Relaxed structures: Ni3Bi on amorphous HfO2

The learned potential PET-MAD made the oxide and the electrode by melting and quenching. DFT then relaxed the atoms toward forces of 0.1 eV/Å.

A periodic stack of oxide and electrode (Bi18Hf42Ni53O84), relaxed in r2SCAN:
197
Lattice="10.5 0 0 0 10.5 0 0 0 27.0555" pbc="T T T"
Hf 1.194 0.954 0.126
O 7.906 4.792 0.419
Hf 10.426 8.158 0.474
Hf 7.837 0.726 0.614
O 9.737 1.622 0.636
O 5.861 1.646 0.991
O 1.288 9.643 1.048
O 10.482 4.194 1.216
O 9.056 9.471 1.193
O 1.517 7.224 1.445
O 6.909 6.875 1.563
O 2.424 4.871 1.668
O 4.019 9.171 1.656
O 6.728 9.76 1.792
O 5.742 4.235 1.894
O 9.606 6.929 1.916
O 1.386 1.824 2.046
O 7.927 2.635 2.129
Hf 9.925 2.676 2.546
Hf 7.572 5.012 2.471
Hf 0.801 5.614 2.547
Hf 8.063 8.241 2.631
Hf 2.302 8.673 2.662
Hf 5.734 2.473 2.943
O 4.11 0.981 3.012
Hf 5.316 9.859 3.194
O 9.467 4.588 3.453
Hf 2.392 1.758 3.733
O 1.52 10.212 3.751
O 7.837 6.422 3.903
O 1.24 3.596 3.951
O 1.468 7.139 3.988
O 6.494 0.98 4.115
O 9.453 1.531 4.127
O 3.906 8.624 4.119
O 4.116 3.108 4.183
O 6.55 8.586 4.249
O 9.153 9.033 4.185
O 7.029 3.773 4.307
Hf 10.407 10.445 5.048
Hf 8.657 5.278 5.358
O 1.311 1.527 5.548
Hf 7.689 1.999 5.512
O 5.231 5.709 5.688
Hf 4.755 7.613 5.686
Hf 0.888 3.5 5.909
Hf 4.644 3.858 5.919
O 0.204 5.486 5.864
Hf 7.809 8.737 5.894
Hf 1.195 7.27 5.96
O 9.177 3.372 6.133
O 8.48 0.184 6.204
O 0.369 8.977 6.326
O 8.507 6.958 6.415
O 6.084 2.627 6.544
O 2.729 3.868 6.545
O 3.015 7.397 6.573
O 6.035 8.587 6.782
Bi 1.679 0.315 9.688
Bi 8.972 0.755 9.694
Bi 1.636 7.63 10.041
Bi 8.514 3.946 10.128
Bi 8.739 7.54 10.121
Bi 5.134 2.525 10.157
Bi 1.69 3.708 10.536
Bi 5.284 9.743 10.899
Bi 4.901 6.076 11.189
Ni 10.347 9.347 11.262
Ni 7.948 9.816 11.518
Ni 3.103 1.343 11.662
Ni 0.184 1.404 11.698
Ni 6.505 3.892 11.906
Ni 0.171 6.523 11.865
Ni 8.266 1.97 12.043
Ni 6.897 7.715 12.047
Ni 8.387 5.748 12.093
Ni 10.126 3.995 12.197
Ni 3.923 3.642 12.261
Ni 2.666 7.187 12.387
Ni 5.731 1.556 12.52
Ni 1.617 2.789 13.023
Ni 1.828 5.114 12.976
Ni 9.116 8.052 13.008
Bi 1.638 9.97 13.047
Ni 4.951 7.811 13.337
Ni 4.264 10.193 13.269
Ni 6.676 9.948 13.433
Ni 9.225 10.478 13.41
Ni 6.489 5.725 13.529
Ni 8.155 3.905 13.664
Ni 4.118 5.405 13.827
Ni 3.649 1.97 13.94
Ni 9.939 2.267 13.882
Ni 5.69 3.402 14.128
Ni 0.523 6.889 14.142
Ni 7.629 1.603 14.335
Ni 0.064 4.495 14.544
Ni 8.761 6.08 14.514
Ni 7.16 7.912 14.461
Ni 5.498 1.025 14.927
Ni 1.47 1.419 14.922
Ni 2.547 3.842 14.922
Bi 2.948 7.481 15.028
Ni 5.235 9.131 15.354
Ni 3.368 0.101 15.457
Ni 5.487 6.633 15.629
Ni 9.75 0.765 15.704
Ni 7.048 4.772 15.661
Bi 9.405 8.531 15.798
Ni 1.267 9.4 15.778
Ni 7.351 10.147 15.763
Ni 8.742 3.041 15.86
Ni 4.576 4.467 16.05
Ni 1.47 5.589 16.182
Ni 3.732 2.215 16.424
Ni 6.177 2.713 16.448
Ni 0.697 3.094 16.418
Ni 7.599 6.865 16.668
Ni 5.301 0.461 17.156
Bi 9.516 5.135 17.159
Ni 3.446 9.068 17.197
Ni 3.801 6.452 17.336
Bi 1.644 0.765 17.543
Bi 7.978 1.328 17.711
Ni 6.061 5.09 17.807
Bi 5.844 8.42 17.874
Bi 2.731 4.109 18.015
Bi 1.491 7.609 17.985
Ni 5.045 2.698 18.542
O 6.993 4.952 19.517
O 2.522 1.645 20.322
O 0.327 5.923 20.435
Hf 6.982 6.703 20.498
O 5.177 2.616 20.668
O 9.284 3.492 20.72
O 8.666 7.871 20.742
O 7.481 1.244 20.834
O 5.051 6.86 20.768
Hf 7.367 3.369 20.866
O 10.372 9.82 20.887
Hf 1.849 10.39 20.931
O 2.126 8.324 20.989
O 3.941 10.043 21.025
Hf 0.155 7.713 21.148
O 6.451 9.256 21.106
Hf 5.642 0.619 21.504
Hf 0.41 4.255 21.457
O 2.561 4.597 21.569
Hf 3.319 2.733 21.702
Hf 8.363 9.872 21.699
Hf 4.107 8.185 21.77
O 7.277 5.458 22.016
O 1.102 2.442 22.231
O 4.341 1.456 22.935
O 7.32 3.131 22.895
O 1.754 10.406 22.956
O 9.258 0.764 23.082
O 6.786 0.297 23.192
O 0.275 7.774 23.169
O 0.492 5.163 23.256
O 8.321 8.717 23.324
O 2.908 7.338 23.376
Hf 2.611 5.215 23.534
O 4.694 5.47 23.477
O 5.06 8.602 23.52
Hf 0.413 1.421 23.793
Hf 6.622 4.904 23.848
O 2.906 3.266 23.942
Hf 1.665 8.848 24.337
Hf 7.738 1.747 24.38
O 6.685 6.957 24.495
Hf 6.828 9.148 24.501
O 9.582 2.63 24.707
Hf 9.947 6.483 24.666
O 5.892 3.012 24.86
Hf 4.553 7.056 24.914
Hf 4.161 1.959 24.968
O 8.389 5.097 24.983
O 0.759 0.039 25.341
O 5.351 0.312 25.376
O 2.962 5.765 25.512
O 3.273 8.648 25.627
O 0.732 7.763 25.68
O 7.873 0.024 25.76
O 0.328 5.237 25.959
O 5.658 5.38 26.052
O 8.859 7.534 26.154
O 1.155 2.794 26.269
O 5.774 8.258 26.312
O 7.71 2.498 26.386
O 3.114 0.834 26.48
Hf 9.538 3.701 26.46
O 3.967 3.318 26.616
Hf 7.184 6.584 26.635
Hf 2.242 4.42 26.848
Hf 4.386 9.775 26.794
Hf 5.998 3.544 27.011

A periodic stack of oxide and electrode (Bi18Hf42Ni53O84), relaxed in r2SCAN:
197
Lattice="10.5 0 0 0 10.5 0 0 0 26.5796" pbc="T T T"
O 3.491 3.574 0.04
O 9.485 10.48 0.082
Hf 2.619 1.705 0.183
O 1.352 5.704 0.335
O 8.309 3.174 0.454
Hf 6.323 2.618 0.613
Hf 5.621 6.75 0.607
Hf 5.182 10.105 0.562
O 1.169 8.305 0.796
O 4.054 8.382 0.831
O 6.688 8.601 0.968
O 3.813 5.971 1.067
O 9.268 8.025 1.239
O 4.548 1.535 1.326
O 9.585 5.168 1.307
O 1.939 0.351 1.537
Hf 10.189 3.249 1.48
Hf 10.454 9.811 1.69
O 7.17 6.004 1.787
O 1.759 2.961 1.95
Hf 0.269 6.686 1.965
Hf 3.466 4.262 2.106
O 5.429 3.829 2.179
O 10.143 1.414 2.336
O 7.018 1.973 2.553
O 5.223 10.053 2.617
Hf 7.692 7.975 2.708
O 8.605 9.912 2.759
O 2.102 7.383 2.956
Hf 3.836 8.601 3.124
O 5.456 7.481 3.206
Hf 1.824 1.298 3.406
Hf 7.044 4.329 3.411
O 0.818 5.178 3.439
Hf 5.267 1.446 3.514
O 8.94 3.432 3.61
O 9.344 7.056 3.561
Hf 8.55 1.148 3.748
O 3.496 2.579 3.713
O 0.756 9.939 3.719
O 3.659 5.188 3.859
O 3.428 0.051 4.243
O 7.123 5.87 4.622
O 7.409 8.475 4.63
O 5.859 3.331 4.663
O 6.719 0.675 4.785
O 0.673 2.114 4.773
Hf 2.187 6.419 4.755
Hf 0.167 4.026 4.95
O 3.605 7.864 5.048
O 9.129 0.33 5.498
Hf 4.007 3.82 5.489
Hf 5.617 7.091 5.489
O 0.614 7.473 5.493
Hf 8.83 6.872 5.618
Hf 0.295 9.494 5.65
O 1.978 4.555 5.758
O 9.493 5.077 6.09
Hf 7.418 9.669 6.161
O 4.011 1.911 6.315
O 4.699 5.516 6.274
O 5.378 9.316 6.318
Hf 3.729 10.489 6.273
O 9.212 8.662 6.643
O 1.852 10.064 6.663
O 7.105 7.367 6.782
Bi 7.645 0.791 9.504
Bi 4.431 10.157 9.524
Bi 8.81 7.697 9.616
Bi 0.539 0.453 9.739
Bi 2.391 7.079 9.678
Bi 3.461 3.417 9.843
Bi 9.502 4.14 9.99
Bi 6.108 5.943 10.201
Ni 0.472 8.503 10.82
Ni 6.684 9.07 10.817
Ni 2.84 1.121 10.938
Ni 7.243 3.073 11
Ni 1.45 4.876 11.048
Ni 4.58 7.924 11.034
Ni 8.98 9.792 11.329
Ni 0.944 2.562 11.359
Ni 5.095 2.002 11.624
Ni 10.034 6.301 11.554
Ni 2.586 9.221 11.579
Ni 9.164 1.751 11.732
Ni 3.62 5.788 11.704
Ni 7.05 0.582 12.135
Ni 4.776 10.153 12.094
Ni 5.44 4.261 12.197
Ni 7.999 7.546 12.173
Ni 1.666 7.079 12.325
Ni 0.582 0.052 12.377
Ni 3.051 3.489 12.376
Ni 9.893 4.031 12.55
Ni 7.702 5.075 12.474
Ni 5.745 6.522 12.812
Ni 10.183 8.3 13.066
Ni 6.955 2.667 13.239
Ni 3.765 7.76 13.288
Ni 6.099 8.78 13.291
Ni 1.437 5.005 13.402
Bi 3.008 0.903 13.472
Ni 8.286 9.606 13.601
Ni 9.515 5.976 13.859
Ni 1.874 9.06 13.948
Ni 4.732 2.97 14.021
Bi 10.487 2.054 14.143
Ni 3.884 5.335 14.068
Ni 5.84 0.729 14.195
Ni 7.454 7.034 14.37
Ni 8.476 3.768 14.512
Ni 0.979 6.985 14.626
Ni 2.375 3.274 14.67
Ni 6.286 4.885 14.655
Ni 10.359 10.093 14.75
Ni 8.123 1.078 15.002
Ni 4.39 9.493 15.003
Ni 5.251 7.156 15.18
Ni 9.331 7.997 15.374
Ni 0.161 4.399 15.458
Ni 6.917 9.273 15.476
Ni 2.975 7.645 15.595
Ni 6.424 2.698 15.7
Ni 3.86 1.568 15.832
Ni 2.315 5.359 15.87
Ni 8.534 5.599 16.02
Ni 4.402 4.019 16.13
Bi 2.157 10.009 16.553
Bi 9.11 10.157 17.008
Bi 5.791 0.515 17.066
Bi 8.725 3.17 17.088
Bi 0.274 6.582 17.13
Bi 2.11 3.012 17.211
Ni 6.459 4.692 17.242
Bi 7.125 7.364 17.208
Bi 4.056 6.282 17.575
O 6.818 4.518 19.576
O 2.475 0.7 19.684
O 9.992 5.862 19.703
O 7.338 7.784 20.141
Hf 8.048 6.004 20.258
Hf 1.129 1.958 20.354
O 5.258 9.903 20.401
O 1.546 3.886 20.589
O 9.778 1.594 20.73
O 4.365 2.689 21.044
Hf 3.863 0.549 21.079
Hf 6.065 3.844 21.304
Hf 0.672 5.697 21.312
Hf 6.641 9.007 21.513
O 8.709 9.633 21.567
O 2.752 5.794 21.81
O 6.732 5.655 21.888
O 7.7 3.017 22.044
O 2.069 1.739 22.132
O 9.225 5.883 22.053
O 2.828 9.464 22.112
Hf 8.698 1.044 22.289
Hf 2.908 3.718 22.255
O 0.865 7.553 22.265
O 6.719 0.483 22.404
O 5.033 7.779 22.572
Hf 2.965 7.547 22.877
O 4.794 4.383 22.973
O 0.648 4.459 23.014
Hf 9.734 8.553 22.991
O 4.34 0.786 23.175
O 7.653 8.023 23.16
Hf 8.896 4.302 23.278
O 0.05 10.433 23.355
O 9.479 2.416 23.747
Hf 6.354 6.664 23.724
Hf 2.642 0.021 23.883
O 2.763 3.475 24.277
O 7.299 4.867 24.328
O 8.191 0.215 24.427
Hf 6.035 0.648 24.359
O 2.248 6.239 24.549
O 2.743 8.658 24.643
O 9.604 8.291 24.908
Hf 4.649 4.229 25.001
Hf 10.054 1.051 25.064
O 5.769 2.556 25.111
Hf 1.187 4.625 25.079
O 9.691 4.997 25.082
O 4.823 6.369 25.172
O 6.001 9.3 25.153
O 1.502 0.762 25.342
O 3.938 0.479 25.67
O 7.31 6.992 25.741
Hf 8.045 9.046 25.887
O 0.521 2.815 26.24
Hf 2.562 7.309 26.344
Hf 8.131 5.212 26.383
O 6.105 4.651 26.527
O 6.761 0.712 26.566

A periodic stack of oxide and electrode (Bi18Hf42Ni53O84), relaxed in r2SCAN:
197
Lattice="10.5 0 0 0 10.5 0 0 0 26.1404" pbc="T T T"
O 5.271 3.627 0.082
Hf 0.929 0.631 0.411
O 0.509 9.161 0.353
O 2.953 7.584 0.481
O 9.232 0.609 0.56
Hf 4.574 5.839 0.619
Hf 7.45 3.801 0.695
O 9.08 7.441 0.767
O 7.237 9.338 0.804
O 6.641 5.605 0.962
Hf 3.602 2.816 1.139
O 4.799 0.856 1.296
Hf 0.992 7.454 1.336
O 7.034 1.818 1.478
O 1.587 3.38 1.69
O 5.196 7.49 1.701
Hf 4.051 9.269 1.719
Hf 7.253 7.484 1.772
O 2.357 10.36 1.755
O 4.013 4.678 2.133
O 8.704 3.627 2.263
O 0.377 0.944 2.416
Hf 8.982 1.587 2.401
O 0.734 5.94 2.698
O 2.601 8.226 3.034
O 0.004 8.484 2.962
Hf 5.806 1.265 3.118
O 4.054 2.375 3.094
O 7.801 0.517 3.497
O 7.967 6.072 3.454
O 7.158 8.432 3.496
O 4.819 9.93 3.488
Hf 0.936 3.966 3.621
Hf 1.227 10.006 3.585
O 6.356 3.248 3.858
Hf 4.449 4.137 4.124
O 9.693 2.553 4.196
Hf 10.038 6.922 4.261
O 4.928 6.113 4.367
Hf 8.175 4.138 4.454
O 2.558 4.927 4.471
Hf 2.874 6.958 4.571
O 1.788 2.522 4.657
O 10.058 4.948 4.812
O 10.094 10.414 4.878
Hf 6.709 6.919 4.97
Hf 7.955 9.672 5.042
O 2.603 0.014 5.085
O 6.052 0.768 5.202
O 1.11 7.338 5.314
O 8.712 7.832 5.45
Hf 4.563 9.757 5.591
O 7.195 5.245 5.838
O 4.389 3.067 5.922
O 3.74 8.015 5.938
O 6.316 8.707 5.941
Hf 9.721 1.545 6.018
O 8.01 2.799 6.111
Hf 2.625 1.73 6.209
Hf 6.133 2.189 6.604
O 8.29 0.273 6.737
O 4.281 0.612 7.095
O 0.856 1.7 7.093
Ni 7.351 0.5 8.423
Bi 8.336 8.187 8.594
Bi 3.946 6.715 8.708
Ni 4.907 0.535 9.099
Bi 3.439 2.971 9.104
Bi 7.59 4.809 9.075
Ni 6.194 2.62 9.164
Bi 1.669 9.526 9.175
Bi 0.326 5.772 9.415
Ni 8.603 2.154 9.593
Ni 6.204 7.019 9.829
Ni 6.392 9.382 10.02
Ni 2.715 5.114 10.31
Ni 8.825 10.237 10.26
Ni 5.214 4.565 10.393
Ni 3.962 8.825 10.387
Ni 0.358 1.125 10.542
Ni 10.306 8.211 10.459
Ni 2.929 0.827 10.701
Ni 6.889 1.057 10.719
Ni 10.046 3.484 10.839
Ni 2.028 7.334 11.08
Ni 8.058 8.057 11.197
Ni 4.937 2.361 11.344
Ni 1.805 2.965 11.278
Ni 7.499 3.541 11.519
Ni 4.32 6.489 11.455
Ni 5.026 0.026 11.587
Ni 9.033 5.623 11.609
Ni 8.88 1.547 11.845
Ni 6.685 5.878 11.766
Ni 1.458 9.718 11.786
Ni 0.977 5.136 11.979
Ni 5.823 8.204 12.084
Ni 3.56 4.239 12.281
Ni 9.702 9.781 12.473
Ni 7.323 9.937 12.722
Ni 0.559 1.513 12.869
Ni 6.685 1.686 13.029
Ni 9.524 3.551 13.143
Ni 5.724 3.905 13.123
Bi 0.012 7.334 13.087
Bi 3.401 8.651 13.178
Ni 7.779 7.379 13.329
Bi 3.184 1.804 13.416
Ni 2.917 6.155 13.357
Ni 7.749 5.048 13.685
Ni 5.422 6.311 13.728
Ni 1.394 3.761 13.793
Ni 5.054 0.014 13.864
Ni 8.86 0.949 14.056
Ni 6.086 8.478 14.605
Ni 3.619 4.242 14.737
Ni 8.641 9.07 14.788
Ni 5.356 2.259 14.929
Ni 7.738 2.98 14.852
Ni 1.29 5.871 14.953
Bi 0.626 10.376 14.983
Ni 10.367 2.438 15.117
Ni 6.935 0.384 15.205
Ni 9.568 4.769 15.26
Ni 5.976 4.678 15.4
Ni 7.576 6.643 15.537
Bi 4.005 6.656 15.946
Bi 10.047 7.24 16.389
Bi 4.471 10.439 16.366
Bi 1.3 3.887 16.649
Bi 8.683 1.435 16.887
Bi 7.145 8.814 17.032
Bi 4.487 3.305 17.092
Bi 7.864 4.536 17.223
O 1.306 0.016 19.279
O 3.591 5.059 19.305
O 1.125 6.953 19.324
O 4.074 1.565 19.593
Hf 1.735 5.09 19.68
O 9.115 8.47 19.857
Hf 0.715 8.783 20.081
O 1.347 3.033 20.176
O 4.782 7.584 20.212
O 7.756 1.206 20.358
Hf 5.137 5.626 20.422
Hf 2.34 1.216 20.465
O 6.158 3.689 20.453
Hf 5.783 1.585 20.769
O 9.574 4.691 20.916
O 6.054 10.01 20.887
Hf 8.206 9.851 21.034
O 7.078 5.936 21.175
Hf 9.07 6.752 21.274
Hf 4.385 9.078 21.402
O 2.296 9.331 21.363
O 1.889 5.089 21.684
Hf 7.698 3.981 21.848
O 0.278 7.591 21.794
O 10.097 10.049 21.766
O 4.018 0.762 21.97
Hf 0.531 3.528 22.076
O 4.509 5.726 22.238
O 7.746 8.168 22.162
O 1.585 1.788 22.433
O 6.541 2.306 22.539
O 9.241 2.8 22.831
O 8.815 5.84 23.072
O 5.008 8.372 23.126
Hf 6.465 6.815 23.222
Hf 0.785 9.049 23.195
O 3.766 3.344 23.532
O 6.657 4.718 23.494
Hf 2.918 5.343 23.546
O 2.211 7.261 23.713
Hf 3.111 1.336 23.764
O 1.095 4.275 23.915
O 2.535 9.877 24.131
Hf 5.647 3.113 24.168
O 9.932 8.091 24.315
O 10.493 0.108 24.484
Hf 9.113 1.62 24.481
O 5.01 1.197 24.565
O 7.812 10.469 24.55
O 4.636 6.36 24.734
Hf 3.665 8.259 24.739
O 7.376 7.273 24.909
Hf 9.165 6.315 24.996
O 7.358 2.417 25.236
O 0.013 2.394 25.701
O 2.545 1.778 25.776
O 9.019 4.477 25.791
O 2.904 4.684 25.826
Hf 9.008 9.258 25.766
O 4.821 9.409 25.913
Hf 6.295 0.424 25.977
Hf 0.933 4.175 25.978
O 0.554 6.138 25.986

A periodic stack of oxide and electrode (Bi18Hf42Ni53O84), relaxed in r2SCAN:
197
Lattice="10.5 0 0 0 10.5 0 0 0 26.2" pbc="T T T"
Hf 8.085 5.178 0.082
Hf 8.64 9.431 0.173
Hf 5.531 7.207 0.34
O 4.553 0.514 0.407
O 1.807 0.621 0.547
O 1.244 5.534 0.887
O 6.815 8.977 0.855
O 9.739 7.867 0.968
O 4.778 3.679 1.134
O 1.828 8.326 1.104
O 6.828 1.399 1.267
O 4.339 8.641 1.435
O 3.765 6.087 1.504
O 9.292 5.002 1.627
O 6.843 5.953 1.557
O 10.382 2.443 1.677
O 2.419 3.385 1.791
O 9.392 10.251 1.854
Hf 5.579 10.287 2.169
Hf 0.592 4.347 2.381
Hf 2.27 1.349 2.456
Hf 8.464 1.685 2.485
Hf 0.04 8.617 2.712
O 4.105 1.033 2.848
Hf 4.048 4.41 2.854
Hf 3.342 7.62 2.985
O 7.551 3.404 3.072
O 1.51 10.116 3.214
Hf 8.019 5.365 3.257
O 1.318 7.099 3.38
O 9.056 7.265 3.431
O 7.15 0.26 3.482
O 4.668 6.136 3.79
O 4.774 9.085 3.776
O 2.167 4.721 3.866
O 9.808 4.441 4.082
O 9.309 1.493 4.335
O 1.7 2.044 4.324
O 4.555 3.408 4.563
O 10.061 9.278 4.683
O 7.269 6.235 5.011
O 2.998 7.741 5.07
Hf 0.91 0.256 5.186
Hf 1.559 6.257 5.293
Hf 7.634 0.433 5.399
Hf 8.808 7.68 5.38
Hf 9.648 3.028 5.714
Hf 2.571 3.419 5.703
Hf 4.305 9.401 5.692
Hf 5.155 6.138 5.815
O 5.661 0.568 5.869
O 2.541 10.222 6.077
O 7.695 2.375 6.202
Hf 5.553 2.769 6.2
O 0.812 4.193 6.215
O 3.219 5.351 6.176
O 10.403 6.892 6.162
O 7.877 9.209 6.225
O 0.102 1.52 6.516
O 5.169 7.908 6.648
O 5.867 4.595 6.808
O 3.773 2.536 6.969
Bi 1.096 7.511 9.293
Bi 8.597 3.871 9.479
Bi 1.322 3.673 9.866
Bi 3.933 5.782 9.938
Bi 8.232 0.585 10.049
Bi 1.192 0.292 10.222
Bi 8.137 7.24 10.212
Bi 4.754 2.274 10.518
Ni 10.256 5.649 10.621
Bi 5.007 8.725 10.882
Ni 9.969 2.287 11.278
Ni 7.289 2.729 11.429
Ni 1.827 6.327 11.536
Ni 2.228 8.722 11.481
Ni 10.286 7.961 11.565
Ni 3.681 0.243 11.797
Ni 6.192 0.393 11.925
Ni 3.089 4.181 11.949
Ni 8.143 9.313 11.908
Ni 1.985 2.028 12.028
Ni 8.713 4.689 12.113
Bi 6.219 5.099 12.226
Ni 4.05 6.525 12.487
Ni 0.562 3.98 12.557
Ni 10.361 9.994 12.625
Ni 8.578 1.062 12.748
Ni 8.078 7.203 12.947
Ni 10.329 6.146 13.053
Ni 4.051 2.268 13.158
Ni 2.022 10.319 13.347
Ni 3.798 8.702 13.358
Ni 6.272 8.891 13.472
Ni 0.278 1.668 13.587
Ni 1.5 7.904 13.553
Ni 2.077 5.548 13.732
Ni 9.038 3.281 13.935
Bi 6.505 1.934 13.998
Ni 4.313 4.595 14.072
Ni 4.531 0.18 14.227
Ni 2.167 3.24 14.213
Ni 8.481 9.724 14.216
Ni 6.029 6.549 14.417
Ni 8.452 5.516 14.575
Ni 3.652 6.837 14.843
Ni 0.246 4.626 14.942
Ni 2.408 1.143 15.145
Ni 0.261 10.307 15.123
Ni 6.625 4.159 15.166
Bi 9.849 7.693 15.168
Ni 8.76 1.362 15.349
Ni 5.01 8.601 15.515
Ni 2.4 9.12 15.547
Ni 7.349 8.114 15.593
Ni 4.309 2.799 15.652
Ni 6.642 10.443 15.701
Ni 0.368 2.365 15.835
Ni 1.531 6.721 15.86
Ni 2.714 4.674 16.025
Ni 4.933 5.318 16.28
Ni 8.889 3.714 16.411
Bi 4.19 0.237 16.89
Ni 2.374 2.604 17.105
Bi 7.324 5.957 17.095
Ni 1.269 0.401 17.162
Bi 6.742 2.466 17.244
Bi 8.782 10.058 17.237
Ni 0.71 8.585 17.324
Bi 0.523 4.871 17.538
Bi 3.557 7.24 17.466
Ni 4.141 3.882 17.962
Ni 0.094 2.353 18.245
O 1.356 1.038 18.989
O 0.268 7.954 19.199
O 4.989 0.935 19.875
O 4.022 3.487 19.854
Hf 0.991 9.703 19.859
O 3.071 9.768 19.897
Hf 3.101 1.522 20.016
O 10.266 2.743 20.209
O 8.934 5.767 20.269
O 6.898 8.749 20.271
O 7.505 2.082 20.501
Hf 8.589 3.744 20.523
O 6.552 4.602 20.468
Hf 3.782 5.479 20.455
O 5.017 7.097 20.503
Hf 4.941 9.399 20.6
O 1.902 5.868 20.661
Hf 7.087 6.657 20.764
O 9.794 10.472 20.764
Hf 0.173 6.826 20.881
Hf 5.705 2.696 21.015
O 1.751 0.694 21.556
O 8.769 7.896 21.728
O 1.101 8.519 21.689
Hf 8.042 9.824 21.665
O 6.104 0.058 21.94
Hf 10.433 1.672 21.918
O 3.893 2.066 21.956
O 4.291 4.912 22.295
O 4.033 9.118 22.411
O 9.137 3.415 22.49
O 1.293 3.241 22.639
O 6.939 6.136 22.726
O 10.195 6.082 22.765
O 8.776 0.868 22.876
O 6.449 3.171 22.886
Hf 2.141 9.626 22.996
Hf 2.787 2.217 23.619
O 7.317 8.98 23.574
Hf 5.583 4.848 23.724
Hf 8.566 7.221 23.706
Hf 5.504 9.946 23.813
Hf 0.337 4.539 23.905
O 0.973 0.941 23.95
Hf 7.997 2.299 24.024
O 3.484 0.329 24.231
O 6.368 1.114 24.604
O 4.189 3.264 24.725
O 1.809 5.756 24.694
O 1.908 8.63 24.723
O 9.703 8.49 24.788
O 9.579 3.268 25.027
O 9.601 5.89 25.14
O 4.772 8.579 25.147
O 1.671 3.213 25.264
O 4.64 5.774 25.305
O 7.177 6.724 25.29
O 6.942 3.735 25.383
O 9.007 0.823 25.604
Hf 0.302 1.706 25.834
Hf 0.727 7.261 25.853
Hf 2.978 4.715 26.114
Hf 3.125 9.564 26.137
Hf 5.514 2.226 26.183
